Relaxed structures from a DFT study of Ru at the coincidence interface of Mo(110) with Al-terminated α-Al2O3(0001)

They can include metastable forms and reference structures, such as a clean host or a free molecule. Learned potentials proposed many of the starting structures, and made any amorphous part.

A periodic cell (Al32Mo69O48Ru), relaxed in r2SCAN with the first 27 atoms held:
150
Lattice="6.3667 5.1451 0 -5.4572 7.7176 0 0.1768 0.0924 24.0714" pbc="T T T"
O 5.239 6.445 20.442
O 1.099 3.025 20.467
O 3.167 4.872 20.519
O 0.704 5.77 20.513
O -1.648 6.896 20.548
O 0.429 8.667 20.546
O -2.083 9.647 20.523
O 0.149 11.355 20.457
O -1.373 4.248 20.568
O 2.981 7.551 20.59
O -4.165 8.044 20.561
O 2.474 10.257 20.609
Al -0.515 2.808 21.089
Al 4.003 3.462 21.083
Al -3.272 6.664 21.111
Al 1.34 7.282 21.09
Mo -1.256 5.036 23.339
Mo 3.264 7.663 23.337
Mo 2.335 2.534 23.378
Mo 1.412 5.126 23.393
Mo -4.881 7.73 23.399
Mo 2.358 10.253 23.37
Mo 4.191 5.142 23.454
Mo -2.11 7.685 23.47
Mo -0.348 10.283 23.501
Mo 0.545 7.733 23.584
Mo -0.367 2.527 23.663
Mo 1.307 1.153 1.525
Mo 3.082 3.739 1.491
Mo -2.378 3.756 1.505
Mo 0.387 3.767 1.548
Mo -3.254 6.311 1.483
Mo -0.545 6.301 1.535
Mo 2.194 6.324 1.508
Mo -1.462 8.907 1.549
Mo 1.309 8.891 1.544
Mo 0.391 11.46 1.498
Mo 4.891 6.293 1.575
Mo -0.54 2.46 3.764
Mo 2.188 2.457 3.768
Mo -1.456 5.027 3.755
Mo 1.28 5.027 3.762
Mo 4.009 5.026 3.757
Mo -5.079 7.601 3.764
Mo -2.355 7.6 3.77
Mo 0.371 7.601 3.77
Mo 3.094 7.61 3.775
Mo -0.543 10.18 3.763
Mo 2.19 10.181 3.76
Mo 1.27 1.17 5.987
Mo -2.361 3.746 5.997
Mo 0.371 3.746 6
Mo 3.106 3.749 6.008
Mo -3.269 6.314 5.989
Mo -0.536 6.33 6.002
Mo 2.187 6.318 5.991
Mo 4.904 6.311 5.994
Mo -1.459 8.894 6.001
Mo 1.265 8.893 6.013
Mo 0.374 11.455 5.991
Mo -0.547 2.45 8.208
Mo 2.222 2.452 8.234
Mo -1.45 5.045 8.225
Mo 1.283 5.045 8.227
Mo 3.997 5.021 8.201
Mo -5.125 7.587 8.216
Mo -2.37 7.611 8.229
Mo 0.368 7.622 8.2
Mo 3.09 7.598 8.237
Mo 2.176 10.173 8.24
Mo -0.551 10.174 8.261
Mo 1.161 1.115 10.369
Mo -2.342 3.751 10.409
Mo 0.456 3.769 10.39
Mo 2.192 6.288 10.395
Mo -3.245 6.374 10.439
Mo -0.522 6.375 10.444
Mo 0.363 11.433 10.425
Mo 3.097 3.707 10.496
Mo 4.871 6.272 10.502
Ru -1.451 8.864 10.503
Mo 1.298 8.919 10.522
Mo 2.132 1.952 12.388
Mo -0.476 2.601 12.364
Mo -1.398 5.042 12.38
Mo 2.332 10.317 12.427
Al 2.977 7.676 12.853
Al 1.688 4.672 13.143
Al 6.07 5.104 13.144
Al -0.923 8.474 13.243
O 0.474 1.573 13.938
O 0.019 4.357 13.913
O 2.314 6.222 13.873
O 4.428 7.63 13.943
O 1.928 8.795 13.933
O 2.459 3.271 14.028
O -0.217 7.031 13.991
O -2.624 8.379 13.969
O 1.629 11.581 13.956
O 4.593 4.995 14.061
O -2.3 5.582 14.063
O -0.387 9.953 14.067
Al 4.081 3.499 14.913
Al -3.239 6.829 14.937
Al 1.276 7.361 14.961
Al -0.554 2.897 15.061
Al 3.792 6.198 15.245
Al 1.95 1.801 15.333
Al -0.843 5.69 15.28
Al 1.019 10.104 15.277
O 3.191 4.686 16.136
O 0.757 5.953 16.131
O -4.09 7.949 16.121
O 0.901 3.056 16.184
O -1.358 4.094 16.156
O 5.31 6.636 16.181
O -1.83 6.95 16.209
O 2.752 7.523 16.156
O 0.497 8.533 16.186
O -1.965 9.848 16.198
O 2.569 10.495 16.174
O 0.026 11.397 16.203
Al 1.622 4.596 17.048
Al 6.159 5.222 17.047
Al 3.418 9.086 17.038
Al -1.113 8.455 17.083
Al 4.101 3.476 17.548
Al -0.445 2.839 17.621
Al -3.18 6.682 17.576
Al 1.367 7.349 17.567
O 0.416 1.424 18.337
O 0.22 4.394 18.344
O 4.764 5.026 18.323
O 2.483 3.381 18.351
O -2.338 5.301 18.395
O 2.223 5.96 18.357
O -0.251 7.217 18.38
O 4.296 7.892 18.377
O -2.521 8.231 18.371
O 2.047 8.877 18.379
O -0.517 9.779 18.366
O 1.579 11.722 18.376
Al 1.913 1.763 19.394
Al -0.791 5.646 19.41
Al 3.762 6.284 19.381
Al 1.003 10.111 19.411
Al 1.652 4.523 19.627
Al 6.167 5.149 19.633
Al -1.102 8.386 19.674
Al 3.473 9.051 19.674

A periodic cell (Al32Mo70O48Ru), relaxed in r2SCAN with the first 27 atoms held:
151
Lattice="6.3667 5.1451 0 -5.4572 7.7176 0 0.1768 0.0924 24.0714" pbc="T T T"
O 5.239 6.445 20.442
O 1.099 3.025 20.467
O 3.167 4.872 20.519
O 0.704 5.77 20.513
O -1.648 6.896 20.548
O 0.429 8.667 20.546
O -2.083 9.647 20.523
O 0.149 11.355 20.457
O -1.373 4.248 20.568
O 2.981 7.551 20.59
O -4.165 8.044 20.561
O 2.474 10.257 20.609
Al -0.515 2.808 21.089
Al 4.003 3.462 21.083
Al -3.272 6.664 21.111
Al 1.34 7.282 21.09
Mo -1.256 5.036 23.339
Mo 3.264 7.663 23.337
Mo 2.335 2.534 23.378
Mo 1.412 5.126 23.393
Mo -4.881 7.73 23.399
Mo 2.358 10.253 23.37
Mo 4.191 5.142 23.454
Mo -2.11 7.685 23.47
Mo -0.348 10.283 23.501
Mo 0.545 7.733 23.584
Mo -0.367 2.527 23.663
Mo 1.315 1.164 1.51
Mo 3.091 3.748 1.476
Mo -2.37 3.763 1.488
Mo 0.395 3.779 1.532
Mo -3.244 6.321 1.471
Mo -0.535 6.31 1.523
Mo 2.202 6.333 1.494
Mo -1.451 8.919 1.536
Mo 1.32 8.901 1.528
Mo 0.4 11.47 1.483
Mo 4.899 6.299 1.563
Mo -0.522 2.476 3.737
Mo 2.206 2.477 3.74
Mo -1.439 5.043 3.731
Mo 1.302 5.043 3.735
Mo 4.026 5.043 3.732
Mo -5.062 7.618 3.74
Mo -2.341 7.615 3.743
Mo 0.388 7.616 3.741
Mo 3.11 7.628 3.749
Mo -0.523 10.197 3.733
Mo 2.206 10.193 3.733
Mo 1.291 1.199 5.948
Mo -2.335 3.77 5.958
Mo 0.393 3.778 5.963
Mo 3.133 3.776 5.968
Mo -3.231 6.342 5.957
Mo -0.5 6.344 5.951
Mo 2.215 6.342 5.952
Mo 4.926 6.346 5.954
Mo -1.431 8.916 5.952
Mo 1.295 8.916 5.974
Mo 0.399 11.479 5.95
Mo -2.324 7.621 8.145
Mo 0.398 7.644 8.15
Mo -5.066 7.652 8.128
Mo -0.515 2.504 8.175
Mo 2.252 2.504 8.168
Mo -1.425 5.06 8.191
Mo 1.317 5.078 8.181
Mo 4.043 5.065 8.156
Mo 3.117 7.628 8.194
Mo -0.505 10.206 8.194
Mo 2.205 10.2 8.187
Mo 1.267 1.195 10.322
Mo 0.509 11.613 10.333
Mo -2.354 3.787 10.403
Mo 0.507 3.804 10.379
Mo 3.152 3.783 10.417
Mo 2.217 6.348 10.351
Mo -3.214 6.404 10.419
Mo -0.493 6.353 10.363
Mo 4.931 6.372 10.434
Mo -1.442 8.85 10.372
Mo 1.315 8.943 10.461
Ru -0.595 10.398 12.09
Mo 2.109 1.978 12.435
Mo -0.489 2.639 12.351
Mo -1.369 5.049 12.367
Mo 2.36 10.388 12.466
Al 2.939 7.721 12.857
Al 6.057 5.086 13.133
Al 1.667 4.649 13.158
Al -1.033 8.337 13.386
O 0.456 1.559 13.909
O 2.295 6.218 13.866
O 4.401 7.618 13.943
O -0.004 4.357 13.954
O -2.365 5.584 14.018
O -0.236 6.96 14.048
O -2.691 8.347 14.04
O 1.872 8.795 13.972
O 1.585 11.566 14.028
O 2.431 3.27 14.11
O 4.575 4.958 14.063
O -0.457 9.906 14.148
Al 4.034 3.515 14.999
Al -3.278 6.798 14.989
Al 1.272 7.341 14.985
Al -0.574 2.882 15.059
Al 3.777 6.201 15.231
Al -0.854 5.653 15.303
Al 1.023 10.085 15.309
Al 1.926 1.789 15.377
O 0.875 3.045 16.206
O -1.382 4.08 16.157
O 3.181 4.701 16.163
O 0.747 5.941 16.158
O 5.298 6.619 16.172
O -1.845 6.926 16.221
O 2.74 7.513 16.168
O -4.108 7.937 16.16
O 0.475 8.521 16.199
O -1.985 9.838 16.237
O 2.563 10.481 16.198
O 0.008 11.378 16.231
Al 1.613 4.592 17.068
Al 6.14 5.216 17.064
Al -1.124 8.438 17.108
Al 3.41 9.069 17.058
Al -0.448 2.833 17.633
Al 4.1 3.463 17.595
Al -3.19 6.675 17.605
Al 1.359 7.337 17.582
O 0.407 1.418 18.345
O 4.757 5.022 18.335
O 2.474 3.377 18.361
O 0.212 4.39 18.351
O -2.342 5.293 18.405
O 2.218 5.954 18.37
O -0.26 7.21 18.387
O 4.291 7.885 18.379
O -2.527 8.223 18.384
O 2.04 8.868 18.385
O -0.52 9.767 18.383
O 1.568 11.712 18.389
Al 1.907 1.757 19.406
Al -0.794 5.642 19.42
Al 3.758 6.283 19.392
Al 1.003 10.106 19.424
Al 1.649 4.523 19.638
Al 6.165 5.147 19.643
Al -1.104 8.384 19.687
Al 3.472 9.049 19.683

A periodic cell (Al32Mo69O48Ru), relaxed in r2SCAN with the first 27 atoms held:
150
Lattice="6.3667 5.1451 0 -5.4572 7.7176 0 0.1768 0.0924 24.0714" pbc="T T T"
O 5.239 6.445 20.442
O 1.099 3.025 20.467
O 3.167 4.872 20.519
O 0.704 5.77 20.513
O -1.648 6.896 20.548
O 0.429 8.667 20.546
O -2.083 9.647 20.523
O 0.149 11.355 20.457
O -1.373 4.248 20.568
O 2.981 7.551 20.59
O -4.165 8.044 20.561
O 2.474 10.257 20.609
Al -0.515 2.808 21.089
Al 4.003 3.462 21.083
Al -3.272 6.664 21.111
Al 1.34 7.282 21.09
Mo -1.256 5.036 23.339
Mo 3.264 7.663 23.337
Mo 2.335 2.534 23.378
Mo 1.412 5.126 23.393
Mo -4.881 7.73 23.399
Mo 2.358 10.253 23.37
Mo 4.191 5.142 23.454
Mo -2.11 7.685 23.47
Mo -0.348 10.283 23.501
Mo 0.545 7.733 23.584
Mo -0.367 2.527 23.663
Mo 1.31 1.153 1.522
Mo 3.086 3.739 1.489
Mo -2.375 3.756 1.501
Mo 0.39 3.766 1.546
Mo -3.25 6.312 1.482
Mo -0.54 6.3 1.534
Mo 2.198 6.323 1.506
Mo -1.457 8.908 1.547
Mo 1.314 8.89 1.542
Mo 0.395 11.46 1.495
Mo 4.895 6.291 1.574
Mo -0.531 2.46 3.76
Mo 2.196 2.455 3.766
Mo -1.448 5.027 3.753
Mo 1.291 5.026 3.757
Mo 4.017 5.024 3.755
Mo -5.072 7.6 3.764
Mo -2.349 7.598 3.767
Mo 0.379 7.6 3.766
Mo 3.102 7.609 3.77
Mo -0.534 10.179 3.76
Mo 2.197 10.181 3.758
Mo 1.283 1.17 5.985
Mo -2.347 3.746 5.984
Mo 0.379 3.747 5.986
Mo 3.119 3.752 6.002
Mo -3.258 6.318 5.99
Mo -0.523 6.324 5.991
Mo 2.202 6.315 5.988
Mo 4.92 6.312 5.991
Mo -1.444 8.889 5.997
Mo 1.281 8.886 6.005
Mo 0.379 11.455 5.997
Mo -0.538 2.457 8.214
Mo 2.225 2.47 8.217
Mo -1.432 5.039 8.22
Mo 1.287 5.04 8.203
Mo 3.999 5.033 8.207
Mo -5.111 7.6 8.215
Mo -2.342 7.598 8.22
Mo 0.402 7.605 8.197
Mo 3.117 7.597 8.219
Mo -0.523 10.171 8.241
Mo 2.198 10.166 8.226
Mo 1.22 1.13 10.36
Mo -2.347 3.729 10.406
Mo 0.481 3.808 10.392
Mo -3.239 6.347 10.418
Ru 2.229 6.315 10.362
Mo 0.391 11.461 10.434
Mo 3.136 3.688 10.489
Mo 4.914 6.278 10.508
Mo -0.505 6.368 10.46
Mo -1.434 8.893 10.468
Mo 1.309 8.908 10.507
Mo 2.141 1.997 12.391
Mo -0.481 2.596 12.354
Mo -1.415 5.041 12.38
Mo 2.307 10.29 12.418
Al 2.952 7.619 12.812
Al 1.663 4.674 13.143
Al 6.063 5.097 13.152
Al -0.935 8.464 13.29
O 0.453 1.569 13.938
O 0.003 4.359 13.919
O 2.305 6.205 13.877
O 4.413 7.623 13.92
O 1.918 8.769 13.905
O 2.449 3.281 14.046
O -0.222 7.021 14.014
O -2.641 8.387 13.986
O 1.622 11.569 13.957
O 4.584 4.989 14.063
O -2.305 5.583 14.063
O -0.394 9.951 14.086
Al 4.07 3.5 14.924
Al -3.248 6.826 14.937
Al 1.278 7.358 14.964
Al -0.568 2.89 15.053
Al 3.784 6.194 15.243
Al 1.94 1.798 15.339
Al -0.847 5.686 15.285
Al 1.009 10.108 15.287
O 3.187 4.686 16.145
O 0.754 5.951 16.141
O -4.098 7.944 16.125
O 0.89 3.054 16.184
O -1.366 4.089 16.155
O 5.3 6.634 16.18
O -1.837 6.948 16.213
O 2.749 7.521 16.153
O 0.495 8.533 16.189
O -1.973 9.848 16.207
O 2.564 10.489 16.172
O 0.019 11.398 16.21
Al 6.152 5.223 17.05
Al 3.413 9.083 17.039
Al 1.616 4.593 17.05
Al -1.117 8.454 17.085
Al -0.449 2.838 17.617
Al 4.097 3.475 17.553
Al -3.184 6.683 17.578
Al 1.363 7.345 17.568
O 0.412 1.424 18.337
O 0.217 4.393 18.345
O 4.761 5.026 18.327
O 2.478 3.38 18.354
O -2.341 5.3 18.395
O 2.221 5.959 18.36
O -0.254 7.216 18.381
O 4.293 7.89 18.377
O -2.524 8.23 18.374
O 2.044 8.874 18.379
O -0.519 9.778 18.369
O 1.576 11.72 18.378
Al 1.912 1.763 19.393
Al -0.793 5.646 19.41
Al 3.761 6.284 19.382
Al 1.003 10.111 19.41
Al 1.651 4.523 19.628
Al 6.167 5.148 19.633
Al -1.103 8.386 19.675
Al 3.473 9.05 19.673

A periodic cell (Al32Mo69O48Ru), relaxed in r2SCAN with the first 27 atoms held:
150
Lattice="6.3667 5.1451 0 -5.4572 7.7176 0 0.1768 0.0924 24.0714" pbc="T T T"
O 5.239 6.445 20.442
O 1.099 3.025 20.467
O 3.167 4.872 20.519
O 0.704 5.77 20.513
O -1.648 6.896 20.548
O 0.429 8.667 20.546
O -2.083 9.647 20.523
O 0.149 11.355 20.457
O -1.373 4.248 20.568
O 2.981 7.551 20.59
O -4.165 8.044 20.561
O 2.474 10.257 20.609
Al -0.515 2.808 21.089
Al 4.003 3.462 21.083
Al -3.272 6.664 21.111
Al 1.34 7.282 21.09
Mo -1.256 5.036 23.339
Mo 3.264 7.663 23.337
Mo 2.335 2.534 23.378
Mo 1.412 5.126 23.393
Mo -4.881 7.73 23.399
Mo 2.358 10.253 23.37
Mo 4.191 5.142 23.454
Mo -2.11 7.685 23.47
Mo -0.348 10.283 23.501
Mo 0.545 7.733 23.584
Mo -0.367 2.527 23.663
Mo 1.31 1.154 1.523
Mo 3.086 3.737 1.489
Mo -2.376 3.753 1.502
Mo 0.389 3.764 1.548
Mo -3.25 6.31 1.482
Mo -0.54 6.298 1.534
Mo 2.196 6.321 1.508
Mo -1.457 8.906 1.549
Mo 1.314 8.888 1.542
Mo 0.395 11.46 1.497
Mo 4.895 6.289 1.573
Mo -0.532 2.459 3.761
Mo 2.196 2.453 3.765
Mo -1.448 5.024 3.754
Mo 1.291 5.024 3.76
Mo 4.017 5.023 3.757
Mo -5.073 7.597 3.764
Mo -2.349 7.596 3.763
Mo 0.379 7.597 3.766
Mo 3.104 7.607 3.773
Mo -0.533 10.177 3.76
Mo 2.198 10.177 3.759
Mo 1.284 1.171 5.973
Mo -2.353 3.742 5.997
Mo 0.378 3.743 5.992
Mo 3.12 3.745 6.007
Mo -3.255 6.312 5.989
Mo -0.522 6.321 5.992
Mo 2.202 6.308 5.991
Mo 4.917 6.303 5.996
Mo -1.45 8.886 5.987
Mo 1.28 8.887 6.006
Mo 0.381 11.448 5.995
Mo -0.534 2.443 8.213
Mo 2.228 2.46 8.226
Mo -1.437 5.034 8.217
Mo 1.3 5.038 8.226
Mo 4.022 5.009 8.204
Mo -5.099 7.593 8.2
Mo -2.349 7.603 8.217
Mo 0.386 7.612 8.19
Mo 3.105 7.588 8.239
Mo 2.18 10.176 8.231
Mo -0.522 10.164 8.255
Mo 1.197 1.097 10.368
Mo -2.354 3.743 10.411
Mo 0.462 3.761 10.393
Mo -3.221 6.346 10.417
Mo 2.217 6.272 10.389
Mo -0.511 6.365 10.441
Ru 0.429 11.514 10.41
Mo 3.118 3.674 10.515
Mo 4.883 6.279 10.512
Mo -1.431 8.905 10.454
Mo 1.31 8.892 10.504
Mo 2.107 1.961 12.401
Mo -0.497 2.589 12.368
Mo -1.432 5.04 12.38
Mo 2.263 10.313 12.397
Al 2.963 7.683 12.853
Al 6.036 5.077 13.099
Al 1.669 4.672 13.151
Al -0.941 8.47 13.287
O 0.449 1.567 13.94
O 0.003 4.359 13.913
O 2.3 6.226 13.868
O 4.412 7.632 13.947
O 1.922 8.802 13.932
O 1.613 11.585 13.94
O 2.449 3.273 14.038
O 4.575 4.991 14.046
O -0.224 7.032 14.017
O -2.645 8.384 13.987
O -2.304 5.587 14.066
O -0.393 9.954 14.081
Al 4.07 3.502 14.917
Al -3.257 6.826 14.933
Al 1.273 7.363 14.968
Al -0.561 2.895 15.06
Al 3.787 6.198 15.239
Al 1.94 1.797 15.341
Al -0.85 5.692 15.285
Al 1.01 10.104 15.283
O 3.186 4.689 16.137
O 0.753 5.952 16.138
O -4.099 7.944 16.126
O 0.894 3.056 16.186
O -1.364 4.093 16.158
O 5.302 6.635 16.182
O -1.84 6.951 16.213
O 2.747 7.523 16.156
O 0.493 8.535 16.193
O -1.973 9.849 16.204
O 2.561 10.495 16.171
O 0.019 11.401 16.204
Al 1.618 4.597 17.05
Al 6.151 5.223 17.048
Al 3.413 9.086 17.038
Al -1.119 8.454 17.086
Al -0.449 2.84 17.621
Al 4.098 3.475 17.55
Al -3.185 6.685 17.576
Al 1.363 7.348 17.569
O 0.412 1.425 18.337
O 0.217 4.394 18.346
O 4.761 5.026 18.325
O 2.48 3.382 18.352
O -2.342 5.302 18.395
O 2.221 5.96 18.359
O -0.254 7.217 18.381
O 4.293 7.891 18.378
O -2.524 8.232 18.374
O 2.044 8.876 18.38
O -0.52 9.779 18.368
O 1.575 11.72 18.378
Al 1.912 1.763 19.394
Al -0.793 5.646 19.41
Al 3.761 6.284 19.382
Al 1.002 10.112 19.41
Al 1.651 4.523 19.628
Al 6.167 5.148 19.633
Al -1.103 8.386 19.675
Al 3.473 9.051 19.673

A periodic cell (Al32Mo69O48Ru), relaxed in r2SCAN with the first 27 atoms held:
150
Lattice="6.3667 5.1451 0 -5.4572 7.7176 0 0.1768 0.0924 24.0714" pbc="T T T"
O 5.239 6.445 20.442
O 1.099 3.025 20.467
O 3.167 4.872 20.519
O 0.704 5.77 20.513
O -1.648 6.896 20.548
O 0.429 8.667 20.546
O -2.083 9.647 20.523
O 0.149 11.355 20.457
O -1.373 4.248 20.568
O 2.981 7.551 20.59
O -4.165 8.044 20.561
O 2.474 10.257 20.609
Al -0.515 2.808 21.089
Al 4.003 3.462 21.083
Al -3.272 6.664 21.111
Al 1.34 7.282 21.09
Mo -1.256 5.036 23.339
Mo 3.264 7.663 23.337
Mo 2.335 2.534 23.378
Mo 1.412 5.126 23.393
Mo -4.881 7.73 23.399
Mo 2.358 10.253 23.37
Mo 4.191 5.142 23.454
Mo -2.11 7.685 23.47
Mo -0.348 10.283 23.501
Mo 0.545 7.733 23.584
Mo -0.367 2.527 23.663
Mo 1.31 1.157 1.523
Mo 3.086 3.743 1.489
Mo -2.373 3.759 1.503
Mo 0.391 3.771 1.546
Mo -3.249 6.315 1.482
Mo -0.54 6.305 1.535
Mo 2.198 6.327 1.508
Mo -1.457 8.912 1.549
Mo 1.315 8.893 1.541
Mo 0.395 11.462 1.497
Mo 4.896 6.294 1.574
Mo -0.531 2.466 3.764
Mo 2.197 2.461 3.768
Mo -1.446 5.033 3.756
Mo 1.288 5.035 3.76
Mo 4.017 5.032 3.757
Mo -5.07 7.606 3.764
Mo -2.349 7.605 3.768
Mo 0.379 7.607 3.77
Mo 3.103 7.617 3.772
Mo -0.53 10.185 3.756
Mo 2.2 10.186 3.761
Mo 1.283 1.18 5.987
Mo -2.343 3.752 6
Mo 0.383 3.757 6
Mo 3.121 3.763 5.992
Mo -3.252 6.327 5.992
Mo -0.528 6.34 6.002
Mo 2.201 6.324 5.986
Mo 4.92 6.321 5.99
Mo -1.452 8.905 6.004
Mo 1.284 8.899 6.004
Mo 0.386 11.459 5.992
Mo -0.517 2.457 8.223
Mo 2.222 2.471 8.248
Mo 4.017 5.033 8.197
Mo -1.434 5.055 8.227
Mo 1.302 5.058 8.222
Mo -5.116 7.598 8.19
Mo -2.372 7.632 8.237
Mo 0.391 7.632 8.191
Mo 3.116 7.607 8.232
Mo -0.523 10.185 8.242
Mo 2.203 10.185 8.234
Ru 1.193 1.145 10.375
Mo -2.318 3.746 10.404
Mo 0.485 3.814 10.403
Mo 2.216 6.304 10.384
Mo -0.515 6.407 10.434
Mo 0.419 11.488 10.415
Mo 3.144 3.719 10.494
Mo 4.898 6.287 10.498
Mo -3.231 6.401 10.46
Mo -1.392 8.939 10.456
Mo 1.335 8.929 10.509
Mo 2.125 1.927 12.367
Mo -0.471 2.613 12.354
Mo -1.38 5.056 12.381
Mo 2.382 10.34 12.428
Al 2.967 7.686 12.856
Al 1.682 4.663 13.143
Al 6.047 5.093 13.152
Al -0.924 8.466 13.276
O 0.455 1.554 13.93
O 0.018 4.35 13.922
O 2.305 6.218 13.867
O 4.424 7.628 13.934
O 1.913 8.79 13.937
O 2.463 3.248 14.004
O -0.228 7.015 14.009
O -2.642 8.374 13.966
O 1.622 11.578 13.956
O 4.574 4.985 14.063
O -2.312 5.573 14.06
O -0.395 9.945 14.086
Al 4.071 3.489 14.919
Al -3.251 6.818 14.944
Al 1.273 7.355 14.965
Al -0.563 2.886 15.057
Al 3.783 6.191 15.244
Al 1.94 1.791 15.331
Al -0.848 5.681 15.288
Al 1.016 10.095 15.274
O 3.181 4.677 16.133
O 0.753 5.946 16.137
O -4.097 7.942 16.124
O 0.896 3.049 16.177
O -1.364 4.086 16.156
O 5.303 6.629 16.179
O -1.838 6.945 16.21
O 2.749 7.516 16.156
O 0.493 8.526 16.192
O -1.976 9.841 16.199
O 2.564 10.489 16.174
O 0.02 11.392 16.206
Al 1.617 4.59 17.05
Al 6.153 5.216 17.048
Al 3.413 9.08 17.04
Al -1.117 8.451 17.086
Al -0.449 2.834 17.62
Al 4.098 3.471 17.55
Al -3.184 6.68 17.581
Al 1.363 7.344 17.569
O 0.413 1.421 18.336
O 0.217 4.389 18.343
O 4.761 5.023 18.323
O 2.479 3.378 18.351
O -2.34 5.298 18.395
O 2.221 5.956 18.358
O -0.255 7.213 18.381
O 4.293 7.888 18.377
O -2.524 8.228 18.373
O 2.044 8.873 18.38
O -0.52 9.776 18.367
O 1.576 11.718 18.378
Al 1.912 1.761 19.395
Al -0.793 5.645 19.411
Al 3.761 6.283 19.383
Al 1.002 10.11 19.412
Al 1.651 4.522 19.628
Al 6.167 5.148 19.634
Al -1.103 8.385 19.675
Al 3.473 9.05 19.674

A periodic cell (Al32Mo69O48Ru), relaxed in r2SCAN with the first 27 atoms held:
150
Lattice="6.3667 5.1451 0 -5.4572 7.7176 0 0.1768 0.0924 24.0714" pbc="T T T"
O 5.239 6.445 20.442
O 1.099 3.025 20.467
O 3.167 4.872 20.519
O 0.704 5.77 20.513
O -1.648 6.896 20.548
O 0.429 8.667 20.546
O -2.083 9.647 20.523
O 0.149 11.355 20.457
O -1.373 4.248 20.568
O 2.981 7.551 20.59
O -4.165 8.044 20.561
O 2.474 10.257 20.609
Al -0.515 2.808 21.089
Al 4.003 3.462 21.083
Al -3.272 6.664 21.111
Al 1.34 7.282 21.09
Mo -1.256 5.036 23.339
Mo 3.264 7.663 23.337
Mo 2.335 2.534 23.378
Mo 1.412 5.126 23.393
Mo -4.881 7.73 23.399
Mo 2.358 10.253 23.37
Mo 4.191 5.142 23.454
Mo -2.11 7.685 23.47
Mo -0.348 10.283 23.501
Mo 0.545 7.733 23.584
Mo -0.367 2.527 23.663
Mo 1.303 1.148 1.522
Mo -2.381 3.749 1.501
Mo 3.079 3.734 1.488
Mo 0.383 3.762 1.547
Mo -3.257 6.306 1.481
Mo -0.548 6.294 1.532
Mo 2.19 6.318 1.506
Mo -1.464 8.902 1.548
Mo 1.307 8.885 1.543
Mo 0.388 11.456 1.495
Mo 4.888 6.286 1.573
Mo -0.543 2.449 3.76
Mo 2.183 2.448 3.765
Mo -1.461 5.019 3.753
Mo 1.276 5.017 3.757
Mo 4.005 5.016 3.754
Mo -5.084 7.591 3.763
Mo -2.362 7.589 3.765
Mo 0.366 7.592 3.764
Mo 3.091 7.599 3.77
Mo -0.548 10.172 3.759
Mo 2.183 10.17 3.756
Mo 1.262 1.154 5.987
Mo -2.37 3.725 5.986
Mo 0.36 3.737 5.99
Mo 3.095 3.739 6.003
Mo -3.273 6.304 5.995
Mo -0.542 6.311 5.991
Mo 2.183 6.301 5.981
Mo 4.899 6.298 5.992
Mo -1.469 8.88 5.989
Mo 1.263 8.877 6
Mo 0.363 11.439 5.993
Mo -0.56 2.442 8.209
Mo 2.201 2.444 8.213
Mo -1.455 5.019 8.211
Mo 1.266 5.039 8.225
Mo 3.986 5.009 8.204
Mo -5.138 7.577 8.216
Mo -2.369 7.58 8.212
Mo 0.374 7.616 8.163
Mo 3.08 7.574 8.239
Mo -0.553 10.151 8.244
Mo 2.173 10.15 8.228
Mo 1.187 1.099 10.371
Mo -2.37 3.725 10.414
Mo 0.467 3.749 10.383
Mo -3.298 6.333 10.418
Ru -0.591 6.335 10.389
Mo 2.167 6.269 10.39
Mo 0.365 11.418 10.432
Mo 3.102 3.69 10.491
Mo 4.873 6.271 10.505
Mo -1.469 8.873 10.474
Mo 1.264 8.859 10.517
Mo -1.373 5.109 12.336
Mo 2.13 1.957 12.397
Mo -0.474 2.634 12.364
Mo 2.32 10.309 12.421
Al 2.979 7.686 12.863
Al 6.066 5.126 13.15
Al 1.708 4.667 13.155
Al -0.923 8.493 13.289
O 0.459 1.586 13.949
O 0.018 4.374 13.897
O 2.313 6.23 13.868
O 4.427 7.644 13.947
O 1.927 8.8 13.948
O 1.633 11.594 13.942
O 2.466 3.273 14.046
O -2.293 5.59 14.026
O -0.218 7.04 14.008
O -2.63 8.39 13.994
O 4.591 5.004 14.069
O -0.382 9.967 14.094
Al 4.083 3.51 14.928
Al -3.239 6.83 14.932
Al 1.279 7.365 14.969
Al -0.552 2.9 15.06
Al 1.952 1.804 15.344
Al -0.839 5.693 15.273
Al 3.795 6.207 15.253
Al 1.021 10.106 15.287
O -1.358 4.102 16.147
O 3.194 4.694 16.144
O 0.76 5.954 16.132
O -4.09 7.948 16.126
O 0.901 3.063 16.186
O 5.311 6.644 16.189
O -1.83 6.95 16.205
O 2.755 7.525 16.16
O 0.5 8.535 16.197
O -1.964 9.854 16.211
O 2.576 10.498 16.165
O 0.03 11.403 16.212
Al 3.424 9.09 17.039
Al 1.623 4.601 17.052
Al 6.16 5.225 17.052
Al -1.112 8.455 17.087
Al -0.442 2.839 17.623
Al 4.103 3.476 17.556
Al -3.18 6.686 17.574
Al 1.368 7.353 17.571
O 0.418 1.425 18.339
O 0.22 4.396 18.344
O 4.765 5.028 18.327
O 2.483 3.384 18.354
O -2.337 5.303 18.392
O 2.223 5.963 18.36
O -0.251 7.217 18.381
O 4.298 7.895 18.377
O -2.52 8.232 18.372
O 2.049 8.88 18.379
O -0.516 9.78 18.371
O 1.581 11.722 18.378
Al 1.914 1.763 19.396
Al -0.791 5.647 19.41
Al 3.762 6.285 19.384
Al 1.004 10.112 19.413
Al 1.651 4.523 19.629
Al 6.168 5.148 19.635
Al -1.102 8.386 19.676
Al 3.474 9.051 19.674
